Relaxed crystal structures

CsNa2Br3 (Immm), relaxed in r2SCAN+rVV10:
{"group": "Immm", "cell": {"a": 4.576, "b": 5.852, "c": 14.97}, "sites": [["Cs", "2a", 0, 0, 0], ["Na", "4i", 0, 0, 0.3106], ["Br", "2c", 0.5, 0.5, 0], ["Br", "4j", 0.5, 0, 0.195]]}

ZrBr2 (R3m), relaxed in r2SCAN+rVV10:
{"group": "R3m", "cell": {"a": 3.537, "c": 20.645}, "sites": [["Zr", "3a", 0, 0, 0], ["Br", "3a", 0, 0, 0.2448], ["Br", "3a", 0, 0, 0.4219]]}

Zr2IBr3 (Pm), relaxed in r2SCAN+rVV10:
{"group": "Pm", "cell": {"a": 6.229, "b": 3.612, "c": 7.378, "beta": 106.41}, "sites": [["Zr", "1a", 0, 0, 0], ["Zr", "1b", 0.5039, 0.5, -0.0012], ["I", "1a", 0.4314, 0, 0.2842], ["Br", "1b", 0.9201, 0.5, 0.2528], ["Br", "1a", 0.2479, 0, 0.7444], ["Br", "1b", 0.7524, 0.5, 0.7435]]}

Zr2IBr3 (Cm), relaxed in r2SCAN+rVV10:
{"group": "Cm", "cell": {"a": 15.026, "b": 3.558, "c": 6.511, "beta": 107.09}, "sites": [["Zr", "2a", 0, 0, 0.195], ["Zr", "2a", -0.0064, 0.5, 0.8013], ["I", "2a", 0.1523, 0.5, 0.1833], ["Br", "2a", 0.1016, 0, 0.6456], ["Br", "2a", 0.855, 0, 0.8203], ["Br", "2a", 0.8903, 0.5, 0.3491]]}

Hf2IBr3 (Cm), relaxed in r2SCAN+rVV10:
{"group": "Cm", "cell": {"a": 15.009, "b": 3.494, "c": 6.424, "beta": 105.73}, "sites": [["Hf", "2a", 0, 0, 0.195], ["Hf", "2a", -0.007, 0.5, 0.8084], ["I", "2a", 0.1529, 0.5, 0.1799], ["Br", "2a", 0.0994, 0, 0.6414], ["Br", "2a", 0.8536, 0, 0.8291], ["Br", "2a", 0.8915, 0.5, 0.3601]]}

Zr2Br3Cl (Cm), relaxed in r2SCAN+rVV10:
{"group": "Cm", "cell": {"a": 13.868, "b": 3.435, "c": 6.395, "beta": 99.73}, "sites": [["Zr", "2a", 0, 0, 0.197], ["Zr", "2a", -0.0059, 0.5, 0.8044], ["Cl", "2a", 0.1352, 0.5, 0.1332], ["Br", "2a", 0.1134, 0, 0.6176], ["Br", "2a", 0.8472, 0, 0.8658], ["Br", "2a", 0.8819, 0.5, 0.3838]]}

Zr2Br3Cl (Pm), relaxed in r2SCAN+rVV10:
{"group": "Pm", "cell": {"a": 6.057, "b": 3.502, "c": 7.106, "beta": 106.49}, "sites": [["Zr", "1a", 0, 0, 0], ["Zr", "1b", 0.4966, 0.5, 0.0009], ["Cl", "1a", 0.4131, 0, 0.2459], ["Br", "1b", 0.9223, 0.5, 0.2713], ["Br", "1a", 0.2431, 0, 0.7298], ["Br", "1b", 0.7406, 0.5, 0.7311]]}

Zr2Br3Cl (P-6m2), relaxed in r2SCAN+rVV10:
{"group": "P-6m2", "cell": {"a": 3.499, "c": 27.166}, "sites": [["Zr", "1c", "1/3", "2/3", 0], ["Zr", "2i", "2/3", "1/3", 0.2449], ["Zr", "1d", "1/3", "2/3", 0.5], ["Cl", "2i", "2/3", "1/3", 0.0615], ["Br", "2h", "1/3", "2/3", 0.177], ["Br", "2h", "1/3", "2/3", 0.3127], ["Br", "2i", "2/3", "1/3", 0.4321]]}
